Relaxed structures: Pa-3 PdAs2(100) on Fm-3m CrN(100)

1 cell of PdAs2(100) on 2 of CrN(100), with [001] along [01-1]; the film is strained by −0.7% and −4.1% in the plane and +1.7% along its normal. The learned potential PET-MAD placed the film on the substrate, for up to three pairs of terminations. DFT then relaxed up to 6 Å on each side of the interface, with the rest of the substrate held and the rest of the film rigid, and the same atoms of each slab alone.

The interface (16 As, 44 Cr, 44 N and 8 Pd atoms), relaxed in r2SCAN+rVV10:
112
Lattice="0 5.7655 0 -5.9706 0 0 0 0 48" pbc="T T F"
N -4.478 0.397 6.961
N -1.493 0.397 6.961
Cr -2.985 1.839 6.961
Cr 0 1.839 6.961
N -4.478 3.28 6.961
N -1.493 3.28 6.961
Cr -2.985 4.721 6.961
Cr 0 4.721 6.961
Cr -4.478 0.502 9.034
Cr -1.493 0.502 9.034
N -2.985 1.943 9.034
N 0 1.943 9.034
Cr -4.478 3.385 9.034
Cr -1.493 3.385 9.034
N -2.985 4.826 9.034
N 0 4.826 9.034
N -4.478 0.606 11.106
N -1.493 0.606 11.106
Cr -2.985 2.048 11.106
Cr 0 2.048 11.106
N -4.478 3.489 11.106
N -1.493 3.489 11.106
Cr -2.985 4.93 11.106
Cr 0 4.93 11.106
Cr -4.478 0.711 13.178
Cr -1.493 0.711 13.178
N -2.985 2.152 13.178
N 0 2.152 13.178
Cr -4.478 3.593 13.178
Cr -1.493 3.593 13.178
N -2.985 5.035 13.178
N 0 5.035 13.178
N -4.478 0.815 15.251
N -1.493 0.815 15.251
Cr -2.985 2.256 15.251
Cr 0 2.256 15.251
N -4.478 3.698 15.251
N -1.493 3.698 15.251
Cr -2.985 5.139 15.251
Cr 0 5.139 15.251
Cr -4.478 0.919 17.323
Cr -1.493 0.919 17.323
N -2.985 2.361 17.323
N 0 2.361 17.323
Cr -4.478 3.802 17.323
Cr -1.493 3.802 17.323
N -2.985 5.244 17.323
N 0 5.244 17.323
N -4.478 1.024 19.395
N -1.493 1.024 19.395
Cr -2.985 2.465 19.395
Cr 0 2.465 19.395
N -4.478 3.906 19.395
N -1.493 3.906 19.395
Cr -2.985 5.348 19.395
Cr 0 5.348 19.395
Cr -4.478 1.128 21.468
Cr -1.493 1.128 21.468
N -2.985 2.57 21.468
N 0 2.57 21.468
Cr -4.478 4.011 21.468
Cr -1.493 4.011 21.468
N -2.985 5.452 21.468
N 0 5.452 21.468
N -4.478 1.235 23.518
N -1.492 1.234 23.507
Cr -5.97 2.663 23.548
Cr -2.986 2.664 23.538
N -4.477 4.117 23.518
N -1.493 4.116 23.507
Cr -5.969 5.547 23.538
Cr -2.986 5.546 23.548
Cr -4.476 1.335 25.636
Cr -1.495 1.338 25.611
N -5.967 2.791 25.591
N -2.989 2.782 25.636
Cr -4.479 4.218 25.636
Cr -1.49 4.221 25.611
N -5.967 5.665 25.636
N -2.988 5.674 25.591
N -4.487 1.446 27.643
N -1.486 1.446 27.573
N -4.469 4.329 27.643
N -1.499 4.329 27.573
Cr -2.956 0.002 27.702
Cr -3 2.872 27.67
Cr -0.028 2.885 27.701
Cr -5.955 5.754 27.671
As -2.295 0.214 30.116
As -0.687 3.097 30.117
Pd -2.954 2.421 30.9
Pd -0.028 5.303 30.9
As -5.255 1.77 31.521
As -3.697 4.653 31.522
As -2.284 1.65 33.171
As -0.697 4.533 33.171
Pd -5.958 2.3 33.893
Pd -2.993 5.183 33.894
As -5.282 0.056 34.627
As -3.67 2.939 34.626
As -2.271 0.064 36.204
As -0.71 2.948 36.202
Pd -2.983 2.298 36.936
Pd -5.969 5.179 36.938
As -5.27 1.659 37.665
As -3.682 4.54 37.666
As -2.321 1.718 39.351
As -0.66 4.597 39.351
Pd -5.935 2.306 39.924
Pd -3.018 5.194 39.923
As -5.208 0.121 40.794
As -3.747 3.007 40.789

The strained slab of Pa-3 PdAs2(100) alone (16 As and 8 Pd atoms), relaxed in r2SCAN+rVV10:
24
Lattice="0 5.7655 0 -5.9706 0 0 0 0 24" pbc="T T F"
As -2.231 0.303 6.638
As -0.742 3.186 6.639
Pd -2.955 2.476 7.548
Pd -0.017 5.358 7.548
As -5.317 1.883 8.087
As -3.626 4.766 8.087
As -2.285 1.738 9.756
As -0.687 4.621 9.757
Pd -5.954 2.389 10.478
Pd -2.988 5.272 10.478
As -5.265 0.153 11.212
As -3.678 3.035 11.211
As -2.267 0.166 12.792
As -0.705 3.049 12.79
Pd -2.978 2.399 13.524
Pd -5.965 5.281 13.525
As -5.266 1.76 14.253
As -3.678 4.641 14.254
As -2.317 1.819 15.939
As -0.656 4.698 15.939
Pd -5.93 2.407 16.511
Pd -3.014 5.295 16.511
As -5.204 0.223 17.381
As -3.743 3.109 17.377
